Relaxed structures: Al0.0625Ga0.9375As/In0.75Al0.25P on GaAs(001)

Each layer is strained to the substrate's lattice, and an alloy is one quasirandom cell.

A superlattice of the two layers (Al7As24Ga22In19P24), relaxed in r2SCAN:
96
Lattice="7.9917 0 0 0 7.9917 0 0 0 34.6727" pbc="T T T"
Al 0.006 7.986 0.712
Ga 0.005 3.999 0.758
Ga 3.992 4 0.761
Ga 3.992 7.987 0.755
As 6.006 7.986 2.14
As 1.998 3.997 2.17
As 5.995 4 2.161
As 1.987 7.989 2.151
Ga 1.998 1.993 3.565
Ga 5.995 1.993 3.555
Ga 1.998 5.998 3.569
Ga 5.995 5.998 3.564
As 3.998 1.996 4.968
As 7.99 1.996 4.969
As 3.997 5.995 4.972
As 7.991 5.995 4.974
Ga -0.001 0.001 6.379
Ga 3.997 0.001 6.378
Ga -0.001 3.995 6.377
Ga 3.997 3.995 6.376
As 1.998 0 7.784
As 5.994 0 7.786
As 1.997 3.995 7.786
As 5.995 3.995 7.788
Ga 1.996 1.997 9.194
Ga 5.995 1.997 9.195
Ga 1.996 5.995 9.194
Ga 5.996 5.995 9.194
As 0 1.987 10.61
As 3.996 1.995 10.599
As 0 6.005 10.611
As 3.996 5.996 10.6
Ga 3.996 0.001 12.015
Al 7.991 0.001 12.042
Ga -0.001 3.995 12.001
Ga 3.997 3.995 12.003
As 2.014 0.001 13.439
As 5.978 0.002 13.443
As 1.998 3.995 13.402
As 5.994 3.994 13.407
Ga 2.015 2.015 14.835
Ga 5.977 2.015 14.842
Ga 2.014 5.977 14.83
Ga 5.977 5.977 14.835
As 0.004 1.999 16.205
As 0.002 5.993 16.196
As 3.992 2.101 16.268
As 3.994 5.89 16.258
In 0.007 4.001 17.84
Al 3.991 4.001 17.801
In 0.007 7.988 17.839
In 3.99 7.987 17.773
P 2.123 4.01 19.243
P 5.871 4.001 19.221
P 2.027 7.977 19.335
P 5.966 7.988 19.311
In 2.067 2.018 20.803
In 5.927 2.019 20.79
In 5.93 5.974 20.804
In 2.069 5.973 20.854
P 7.987 2.012 22.214
P 7.973 5.983 22.26
P 4.003 2.001 22.435
P 4.027 5.992 22.48
Al 4.016 0.02 23.763
In 7.963 0.022 23.754
Al 4.017 3.977 23.759
In 7.963 3.977 23.76
P 2.105 0.002 25.127
P 2.099 3.994 25.106
P 5.876 0.103 25.225
P 5.885 3.893 25.205
In 2.056 2.011 26.646
Al 5.936 2.013 26.641
In 2.062 5.98 26.64
In 5.935 5.981 26.637
P 7.89 1.999 27.972
P 4.102 2.097 28.148
P 0.002 5.998 28.07
P 3.999 5.896 28.248
In 4.015 0.025 29.611
In 7.97 0.029 29.554
Al 4.016 3.972 29.604
In 7.972 3.972 29.554
P 2.087 3.968 30.975
P 5.904 3.988 31.019
P 1.98 0.021 31.079
P 6.011 0.004 31.124
In 2.012 5.963 32.541
In 2.01 2.024 32.589
In 5.983 2.025 32.603
In 5.984 5.964 32.59
P 0.005 2.018 34.125
P 3.992 2.003 34.147
P 0.015 5.971 34.103
P 3.984 5.988 34.126
